Relaxed structures from a DFT study of an ordered monolayer of the phosphonic acid C6H7O3P (R-PO(OH)2 → RPO3H* + H*, R = phenyl, H* on a surface anion) on bare monoclinic HfO2(001)

They can include metastable forms, forms that only their symmetry keeps from distorting, and reference structures, such as a clean host or a free molecule. Many lattices were held, and may come from another functional. Learned potentials proposed many of the starting structures, and made any amorphous part.

A slab (12 C, 14 H, 16 Hf, 38 O and 2 P atoms), relaxed in rev-vdW-DF2 with the first 12 atoms held:
82
Lattice="-5.0895 5.1842 0 -5.0895 -5.1842 0 0 0 36" pbc="T T F"
O -6.136 -1.498 1
O -6.136 3.686 1
O -8.889 1.035 1.263
O -3.799 1.035 1.263
Hf -7.373 -0.235 1.895
Hf -2.283 -0.235 1.895
Hf -4.983 -2.785 2.099
Hf -4.983 2.399 2.099
O -8.629 -1.515 2.667
O -3.539 -1.515 2.667
O -6.546 1.299 2.998
O -1.456 1.299 2.998
O -6.243 -1.22 3.574
O -6.243 3.964 3.574
O -4.22 -3.582 3.999
O -4.22 1.602 3.999
Hf -7.703 -2.375 4.465
Hf -2.613 -2.375 4.465
Hf -5.429 0.22 4.828
Hf -0.34 0.22 4.828
O -8.933 -1.006 5.289
O -3.844 -1.006 5.289
O -6.997 1.301 5.743
O -1.907 1.301 5.743
O -6.574 -1.338 6.16
O -1.485 -1.337 6.16
O -4.653 -4.216 6.682
O -4.653 0.968 6.682
Hf -8.104 -0.227 7.106
Hf -3.015 -0.227 7.106
Hf -5.868 -2.811 7.473
Hf -5.869 2.373 7.473
O -4.241 -1.625 7.933
O -4.241 3.559 7.933
O -7.423 1.316 8.371
O -2.334 1.316 8.371
O -6.99 -1.234 8.799
O -1.901 -1.234 8.8
O -5.097 -3.595 9.322
O -5.098 1.589 9.322
Hf -3.43 -2.447 9.735
Hf -3.431 2.737 9.735
Hf -6.221 0.163 10.157
Hf -1.132 0.164 10.157
O -4.589 -0.995 10.608
O -4.589 4.189 10.609
H -8.745 0.236 10.825
H -3.655 0.237 10.826
O -8.047 0.975 10.84
O -2.957 0.976 10.841
O -7.131 -1.783 11.375
O -2.042 -1.785 11.377
O -5.77 -3.911 11.959
O -5.77 1.272 11.96
H -4.769 -1.266 12.223
H -4.769 3.917 12.225
P -6.371 -2.606 12.491
P -6.371 2.577 12.492
O -5.241 -1.65 13.042
O -5.24 3.533 13.043
H -3.16 0.449 13.14
H -8.258 0.455 13.135
C -7.406 2.28 13.921
C -2.317 2.28 13.919
C -8.255 1.165 13.963
C -3.16 1.161 13.965
C -7.398 -1.995 14.989
C -2.303 -2 14.994
H -6.739 -1.126 14.958
H -1.638 -1.135 14.968
C -9.109 0.978 15.047
H -9.779 0.115 15.051
H -4.676 0.106 15.06
C -4.011 0.972 15.052
C -4.012 -3.301 16.109
C -3.143 -2.207 16.088
C -4.007 1.882 16.111
C -3.145 2.981 16.084
H -8.224 -1.491 16.913
H -3.128 -1.498 16.919
H -4.688 -3.445 16.956
H -4.68 1.735 16.96

A slab (12 C, 14 H, 16 Hf, 38 O and 2 P atoms), relaxed in rev-vdW-DF2 with the first 12 atoms held:
82
Lattice="5.0895 0 0 0 10.3684 0 0 0 36" pbc="T T F"
O 4.043 3.686 1
O 4.043 8.87 1
O 1.29 1.035 1.263
O 1.29 6.219 1.263
Hf 2.806 4.949 1.895
Hf 2.806 10.133 1.895
Hf 0.106 2.399 2.099
Hf 0.106 7.583 2.099
O 1.55 3.67 2.667
O 1.55 8.854 2.667
O 3.633 1.3 2.998
O 3.633 6.484 2.998
O 3.936 3.965 3.574
O 3.936 9.149 3.574
O 0.869 1.603 3.999
O 0.869 6.787 3.999
Hf 2.476 2.809 4.465
Hf 2.476 7.993 4.465
Hf 4.75 0.22 4.828
Hf 4.75 5.404 4.828
O 1.246 4.179 5.289
O 1.246 9.363 5.288
O 3.182 1.301 5.742
O 3.182 6.486 5.742
O 3.605 3.847 6.16
O 3.605 9.031 6.16
O 0.436 0.967 6.682
O 0.436 6.151 6.683
Hf 2.075 4.958 7.105
Hf 2.076 10.142 7.105
Hf 4.311 2.373 7.472
Hf 4.312 7.558 7.473
O 0.85 3.558 7.931
O 0.851 8.742 7.932
O 2.756 1.317 8.37
O 2.757 6.501 8.371
O 3.19 3.952 8.798
O 3.191 9.136 8.798
O 5.083 1.589 9.322
O 5.083 6.773 9.322
Hf 1.661 2.737 9.733
Hf 1.661 7.921 9.734
Hf 3.959 0.163 10.158
Hf 3.958 5.349 10.156
O 0.503 4.191 10.605
O 0.504 9.375 10.606
H 1.437 0.236 10.822
O 2.134 0.976 10.84
H 1.436 5.422 10.826
O 2.134 6.161 10.841
O 3.05 3.402 11.372
O 3.052 8.587 11.371
O 4.412 1.277 11.959
O 4.413 6.461 11.959
H 0.324 3.924 12.215
H 0.324 9.107 12.22
P 3.813 2.584 12.488
P 3.812 7.767 12.488
O 4.943 3.542 13.035
O 4.941 8.726 13.039
H 1.902 0.481 13.13
H 1.951 5.628 13.15
C 2.778 2.293 13.918
C 2.773 7.475 13.914
C 1.915 1.189 13.959
C 1.937 6.351 13.966
H 3.421 9.27 14.938
H 0.374 0.16 15.043
C 1.056 1.013 15.042
C 2.803 3.196 14.993
H 3.479 4.052 14.967
C 1.074 6.172 15.045
C 2.766 8.397 14.972
H 0.414 5.303 15.056
C 1.076 1.918 16.105
C 1.96 2.999 16.085
C 1.061 7.096 16.091
C 1.917 8.2 16.06
H 0.395 1.783 16.949
H 1.982 3.708 16.917
H 0.377 6.958 16.933
H 1.914 8.923 16.879

A slab (12 C, 14 H, 16 Hf, 38 O and 2 P atoms), relaxed in rev-vdW-DF2 with the first 12 atoms held:
82
Lattice="5.0895 0 0 0 10.3684 0 0 0 36" pbc="T T F"
O 4.043 3.686 1
O 4.043 8.87 1
O 1.29 1.035 1.263
O 1.29 6.219 1.263
Hf 2.806 4.949 1.895
Hf 2.806 10.133 1.895
Hf 0.106 2.399 2.099
Hf 0.106 7.583 2.099
O 1.55 3.67 2.667
O 1.55 8.854 2.667
O 3.633 1.3 2.998
O 3.633 6.484 2.998
O 3.936 3.964 3.57
O 3.934 9.15 3.58
O 0.868 1.603 4.001
O 0.871 6.788 3.995
Hf 2.476 2.811 4.463
Hf 2.473 7.995 4.467
Hf 4.748 0.223 4.832
Hf 4.748 5.406 4.824
O 1.246 4.182 5.283
O 1.245 9.364 5.291
O 3.184 1.309 5.746
O 3.181 6.489 5.746
O 3.605 3.854 6.149
O 3.603 9.035 6.175
O 0.439 0.966 6.687
O 0.438 6.157 6.67
Hf 2.077 4.966 7.1
Hf 2.066 10.129 7.115
Hf 4.305 2.379 7.462
Hf 4.315 7.553 7.479
O 0.847 3.564 7.918
O 0.856 8.726 7.933
O 2.768 1.295 8.379
O 2.758 6.498 8.385
O 3.191 3.951 8.776
O 3.181 9.113 8.84
O 5.074 1.61 9.312
O 0.018 6.743 9.296
Hf 1.648 2.759 9.725
Hf 1.658 7.898 9.759
Hf 3.93 0.207 10.133
Hf 3.967 5.337 10.155
O 0.476 9.394 10.545
O 0.498 4.179 10.618
H 1.41 0.262 10.802
O 2.106 0.998 10.84
H 1.461 5.411 10.905
O 2.163 6.14 10.877
O 3.051 3.406 11.323
O 2.959 8.562 11.498
O 4.509 6.514 11.89
O 4.386 1.279 11.95
H 0.328 9.167 12.041
H 0.29 3.913 12.27
P 3.759 2.577 12.467
P 3.887 7.779 12.497
O 5.011 8.803 12.92
O 4.862 3.541 13.059
H 2.052 0.32 13.22
C 2.641 2.303 13.832
C 1.904 1.118 13.948
C 3.255 7.356 14.126
H 1.593 8.725 14.206
H 4.864 5.916 14.362
H 3.021 4.26 14.668
C 2.451 3.337 14.761
C 2.211 8.03 14.764
C 4.042 6.444 14.853
H 0.352 0.08 15.024
C 0.963 0.984 14.97
C 1.533 3.184 15.798
C 0.778 2.013 15.894
C 1.94 7.788 16.112
C 3.773 6.217 16.202
H 1.399 3.995 16.519
H 1.111 8.311 16.596
H 0.03 1.905 16.685
H 4.388 5.505 16.759
C 2.721 6.885 16.834
H 2.513 6.703 17.891

A slab (12 C, 14 H, 16 Hf, 38 O and 2 P atoms), relaxed in rev-vdW-DF2 with the first 12 atoms held:
82
Lattice="10.179 0 0 0 5.1842 0 0 0 36" pbc="T T F"
O 4.043 3.686 1
O 9.132 3.686 1
O 1.29 1.035 1.263
O 6.38 1.035 1.263
Hf 2.806 4.949 1.895
Hf 7.896 4.949 1.895
Hf 0.106 2.399 2.099
Hf 5.196 2.399 2.099
O 1.55 3.67 2.667
O 6.64 3.67 2.667
O 3.633 1.3 2.998
O 8.723 1.3 2.998
O 3.943 3.97 3.565
O 9.026 3.967 3.57
O 0.862 1.612 4.005
O 5.943 1.624 4.027
Hf 2.487 2.804 4.452
Hf 7.57 2.815 4.47
Hf 4.756 0.207 4.839
Hf 9.829 0.224 4.828
O 1.258 4.199 5.247
O 6.369 4.214 5.268
O 3.179 1.295 5.744
O 8.254 1.303 5.764
O 3.615 3.824 6.13
O 8.712 3.843 6.157
O 0.416 0.95 6.69
O 5.486 0.892 6.753
Hf 2.069 4.953 7.058
Hf 7.187 4.954 7.121
Hf 4.311 2.369 7.475
Hf 9.39 2.373 7.489
O 6.006 3.463 7.84
O 0.883 3.519 7.867
O 2.768 1.254 8.387
O 7.855 1.303 8.426
O 3.205 3.923 8.718
O 8.298 3.972 8.808
O 0.017 1.636 9.336
O 5.007 1.729 9.434
Hf 1.619 2.829 9.742
Hf 6.714 2.818 9.761
Hf 3.899 0.154 10.002
Hf 9.043 0.222 10.174
O 5.605 4.36 10.38
O 0.513 4.3 10.479
H 6.537 0.371 10.9
O 7.241 1.104 10.946
H 1.589 0.452 11.044
O 2.3 1.16 10.98
O 2.987 3.71 11.299
O 8.109 3.591 11.412
O 9.624 1.511 11.944
O 4.836 2.418 12.452
P 8.856 2.72 12.466
P 3.812 3.618 12.623
H 4.612 1.49 12.77
O 4.463 4.956 12.87
H 1.992 1.333 13.196
O 9.865 3.765 13.151
H 0.574 3.384 13.336
H 6.61 4.091 13.768
C 7.804 2.285 13.85
C 2.782 3.169 14.037
C 2.017 1.989 14.07
H 8.824 0.409 14.179
C 6.853 3.19 14.334
C 8.098 1.122 14.575
H 3.424 4.909 15.138
H 0.657 0.776 15.216
C 1.269 1.678 15.209
C 2.818 4.001 15.168
C 6.199 2.928 15.538
C 7.459 0.88 15.791
H 5.45 3.632 15.908
C 6.507 1.781 16.273
C 1.299 2.515 16.325
C 2.083 3.672 16.307
H 7.696 5.159 16.354
H 6.001 1.588 17.224
H 0.703 2.269 17.207
H 2.112 4.331 17.178

A slab (12 C, 14 H, 24 Hf, 54 O and 2 P atoms), relaxed in rev-vdW-DF2 with the first 18 atoms held:
106
Lattice="-10.179 5.1842 0 -5.0895 -5.1842 0 0 0 36" pbc="T T F"
O -11.226 -1.498 1
O -6.136 -1.498 1
O -11.226 3.686 1
O -13.978 1.035 1.263
O -8.889 1.035 1.263
O -3.799 1.035 1.263
Hf -12.462 -0.235 1.895
Hf -7.373 -0.235 1.895
Hf -2.283 -0.235 1.895
Hf -4.983 -2.785 2.099
Hf -10.072 2.399 2.099
Hf -4.983 2.399 2.099
O -8.629 -1.515 2.667
O -3.539 -1.515 2.667
O -8.629 3.67 2.667
O -6.546 -3.885 2.998
O -11.635 1.299 2.998
O -6.546 1.299 2.998
O -11.319 -1.203 3.545
O -6.242 -1.233 3.576
O -11.326 3.968 3.562
O -4.211 -3.587 3.984
O -9.327 1.642 4.026
O -4.256 1.631 4.068
Hf -2.6 -2.38 4.446
Hf -7.682 2.81 4.445
Hf -7.707 -2.368 4.493
Hf -5.423 -4.963 4.825
Hf -10.514 0.221 4.813
Hf -5.448 0.181 4.858
O -8.875 -0.899 5.236
O -3.817 -1.008 5.269
O -8.911 4.182 5.278
O -12.068 1.314 5.724
O -7.005 -3.899 5.78
O -7.012 1.313 5.76
O -11.619 -1.338 6.078
O -1.45 -1.332 6.139
O -6.573 -1.363 6.163
O -4.61 -4.195 6.637
O -4.761 0.767 6.772
O -9.798 0.895 6.804
Hf -13.105 -0.146 7.034
Hf -3.019 -0.258 7.103
Hf -8.179 -0.314 7.169
Hf -5.896 2.339 7.394
Hf -5.847 -2.838 7.487
Hf -10.861 2.483 7.496
O -9.119 -2.047 7.577
O -4.167 -1.713 7.917
O -9.257 3.692 7.947
O -12.366 1.331 8.392
O -7.446 1.27 8.403
O -7.398 -3.964 8.484
O -11.957 -1.19 8.619
O -1.833 -1.27 8.728
O -6.852 -1.345 8.779
O -4.931 -3.668 9.263
O -5.228 1.758 9.356
O -9.214 -0.573 9.542
O -10.123 1.961 9.486
Hf -8.579 -2.466 9.643
Hf -3.423 -2.41 9.801
Hf -8.401 3.003 9.794
Hf -11.06 0.255 9.876
Hf -1 0.038 10.037
Hf -6.424 0.238 9.964
O -4.412 -0.528 10.267
O -9.507 4.377 10.696
O -12.613 1.254 10.957
O -7.044 -3.494 11.056
O -11.787 -1.441 11.116
O -7.785 1.373 11.078
H -4.071 -0.38 11.178
O -2.172 -1.221 11.301
H -13.268 0.654 11.381
H -8.509 0.832 11.499
O -9.459 -2.403 11.649
O -6.739 -1.079 11.593
O -4.715 -2.727 11.743
P -6.201 -2.482 11.96
H -1.803 -1.822 11.973
O -10.141 0.077 11.982
P -10.545 -1.411 12.093
H -5.229 1.299 13.606
C -6.633 -2.793 13.668
C -11.093 -1.871 13.732
H -5.522 -4.654 13.76
H -7.81 -0.992 13.864
H -11.958 0.073 14.127
C -5.796 2.012 14.209
C -6.176 -3.961 14.298
C -7.457 -1.897 14.363
C -11.805 -0.942 14.506
C -6.304 1.64 15.453
C -6.553 -4.232 15.612
C -7.826 -2.172 15.68
C -12.306 -1.318 15.751
H -6.142 0.625 15.823
H -1.112 0.04 16.1
H -8.481 -1.48 16.215
C -7.014 2.565 16.223
C -7.378 -3.339 16.303
H -12.858 -0.595 16.356
H -7.41 2.272 17.198
H -7.676 -3.557 17.331

A slab (12 C, 14 H, 24 Hf, 54 O and 2 P atoms), relaxed in rev-vdW-DF2 with the first 18 atoms held:
106
Lattice="-10.179 5.1842 0 -5.0895 -5.1842 0 0 0 36" pbc="T T F"
O -11.226 -1.498 1
O -6.136 -1.498 1
O -11.226 3.686 1
O -13.978 1.035 1.263
O -8.889 1.035 1.263
O -3.799 1.035 1.263
Hf -12.462 -0.235 1.895
Hf -7.373 -0.235 1.895
Hf -2.283 -0.235 1.895
Hf -4.983 -2.785 2.099
Hf -10.072 2.399 2.099
Hf -4.983 2.399 2.099
O -8.629 -1.515 2.667
O -3.539 -1.515 2.667
O -8.629 3.67 2.667
O -6.546 -3.885 2.998
O -11.635 1.299 2.998
O -6.546 1.299 2.998
O -6.233 -1.222 3.55
O -11.34 -1.212 3.571
O -11.331 3.966 3.586
O -4.221 -3.584 4.009
O -9.326 1.619 4.012
O -4.215 1.6 3.993
Hf -7.69 -2.38 4.44
Hf -2.603 -2.387 4.479
Hf -7.708 2.816 4.467
Hf -5.409 -4.979 4.846
Hf -10.545 0.233 4.832
Hf -5.423 0.213 4.812
O -8.931 -0.982 5.231
O -3.827 -1.004 5.275
O -8.925 4.18 5.311
O -6.994 -3.895 5.749
O -7.002 1.292 5.736
O -12.111 1.292 5.776
O -6.567 -1.36 6.095
O -11.667 -1.345 6.146
O -1.469 -1.36 6.193
O -4.641 -4.217 6.713
O -4.655 0.95 6.663
O -9.769 0.961 6.702
Hf -8.124 -0.243 7.034
Hf -13.169 -0.218 7.147
Hf -2.994 -0.216 7.078
Hf -5.882 -2.811 7.447
Hf -5.892 2.355 7.448
Hf -10.912 2.381 7.577
O -9.334 -1.676 7.82
O -4.262 -1.589 7.909
O -9.3 3.577 7.967
O -7.389 -3.897 8.381
O -7.454 1.269 8.368
O -12.497 1.301 8.505
O -7.024 -1.263 8.64
O -12.007 -1.267 8.773
O -1.903 -1.199 8.83
O -5.108 1.57 9.297
O -5.109 -3.527 9.369
O -10.096 1.64 9.401
Hf -8.579 -2.427 9.657
Hf -3.502 -2.308 9.705
Hf -8.384 2.722 9.821
Hf -6.341 0.129 9.983
Hf -11.202 0.105 10.199
Hf -1.199 0.251 10.182
O -9.661 -1.007 10.494
O -4.604 -0.877 10.633
O -9.66 4.288 10.612
H -3.705 0.303 10.848
O -3.009 1.059 10.853
O -7.511 1.303 10.983
O -7.073 -1.733 11.131
O -13.11 1.405 11.182
H -14.179 -0.471 11.294
O -2.003 -1.556 11.441
O -12.366 -1.258 11.381
H -6.818 3.272 11.942
O -5.86 -3.836 12.046
O -10.803 1.413 11.988
P -12.098 2.212 12.09
H -4.896 -1.163 12.28
P -6.523 -2.495 12.388
O -5.467 -1.513 13.046
H -8.425 -0.53 13.23
C -7.901 -2.623 13.514
H -14.088 0.709 13.588
C -8.699 -1.48 13.696
C -12.635 2.298 13.791
H -2.604 0.44 13.853
C -3.204 1.33 14.049
C -13.611 1.415 14.271
H -11.266 3.906 14.281
C -9.885 -1.583 14.424
H -10.516 -0.699 14.55
C -12.036 3.225 14.656
C -4.39 1.235 14.778
C -5.184 2.37 14.962
H -4.707 0.266 15.17
H -6.123 2.291 15.515
C -3.818 -3.709 15.61
H -4.592 -4.386 15.981
C -2.249 -1.906 15.993
C -3.233 -2.777 16.469
H -1.793 -1.176 16.666
H -3.544 -2.728 17.514

A slab (12 C, 14 H, 24 Hf, 54 O and 2 P atoms), relaxed in rev-vdW-DF2 with the first 18 atoms held:
106
Lattice="-10.179 5.1842 0 -5.0895 -5.1842 0 0 0 36" pbc="T T F"
O -11.226 -1.498 1
O -6.136 -1.498 1
O -11.226 3.686 1
O -13.978 1.035 1.263
O -8.889 1.035 1.263
O -3.799 1.035 1.263
Hf -12.462 -0.235 1.895
Hf -7.373 -0.235 1.895
Hf -2.283 -0.235 1.895
Hf -4.983 -2.785 2.099
Hf -10.072 2.399 2.099
Hf -4.983 2.399 2.099
O -8.629 -1.515 2.667
O -3.539 -1.515 2.667
O -8.629 3.67 2.667
O -6.546 -3.885 2.998
O -11.635 1.299 2.998
O -6.546 1.299 2.998
O -11.33 -1.215 3.562
O -6.241 -1.231 3.583
O -11.342 3.974 3.583
O -4.222 -3.583 4.001
O -9.318 1.616 4.001
O -4.208 1.587 3.986
Hf -7.698 -2.386 4.471
Hf -2.614 -2.381 4.472
Hf -7.706 2.82 4.452
Hf -5.443 -4.951 4.836
Hf -10.528 0.23 4.826
Hf -5.411 0.208 4.819
O -8.919 -0.986 5.258
O -3.856 -1.048 5.325
O -8.941 4.2 5.278
O -6.977 1.299 5.715
O -7.01 -3.895 5.753
O -12.1 1.302 5.767
O -11.676 -1.331 6.112
O -6.566 -1.357 6.201
O -1.483 -1.347 6.17
O -4.614 0.976 6.638
O -4.661 -4.186 6.711
O -9.75 0.975 6.677
Hf -13.22 -0.23 7.095
Hf -8.111 -0.226 7.082
Hf -2.992 -0.228 7.116
Hf -5.85 2.375 7.387
Hf -10.969 2.373 7.51
Hf -5.844 -2.789 7.564
O -9.358 -1.589 7.855
O -9.326 3.531 7.899
O -4.26 -1.547 8.055
O -7.386 1.312 8.318
O -7.387 -3.906 8.401
O -12.556 1.292 8.44
O -12.047 -1.271 8.702
O -1.865 -1.236 8.81
O -7.015 -1.24 8.868
O -5.041 1.565 9.217
O -10.173 1.56 9.334
O -5.007 -3.59 9.439
Hf -8.575 -2.414 9.713
Hf -8.49 2.663 9.709
Hf -3.372 -2.426 9.782
Hf -11.267 0.025 10.043
Hf -6.307 0.321 10.091
Hf -1.257 0.302 10.228
O -9.625 4.2 10.526
O -9.651 -0.997 10.632
O -4.972 -1.158 10.799
O -7.932 1.106 10.811
O -7.543 -3.486 10.975
O -12.527 1.304 11.076
O -2.499 -1.219 11.28
O -7.085 3.547 11.301
H -9.45 4.383 11.478
H -4.563 -0.843 11.633
O -5.633 1.425 11.884
H -12.143 1.732 11.932
H -9.823 -1.171 12.324
O -0.783 0.003 12.43
P -6.355 2.671 12.409
P -1.773 -1.146 12.725
O -10.393 -1.527 13.08
O -11.469 2.65 13.052
H -7.586 0.206 13.418
H -7.603 -3.69 13.725
C -7.539 2.349 13.701
C -3.029 -0.596 13.883
C -7.99 1.053 13.978
H -3.785 -2.605 14.195
H -12.797 -0.727 14.19
C -3.177 0.764 14.193
C -3.908 -1.545 14.436
C -8.057 3.445 14.411
C -8.957 0.853 14.962
C -4.185 1.165 15.071
H -9.328 -0.155 15.159
H -9.396 -2.96 15.308
C -4.926 -1.131 15.294
C -9.02 3.236 15.396
C -5.057 0.222 15.619
H -5.613 -1.868 15.717
C -9.471 1.942 15.669
H -9.432 4.087 15.941
H -5.854 0.545 16.293
H -10.241 1.784 16.426
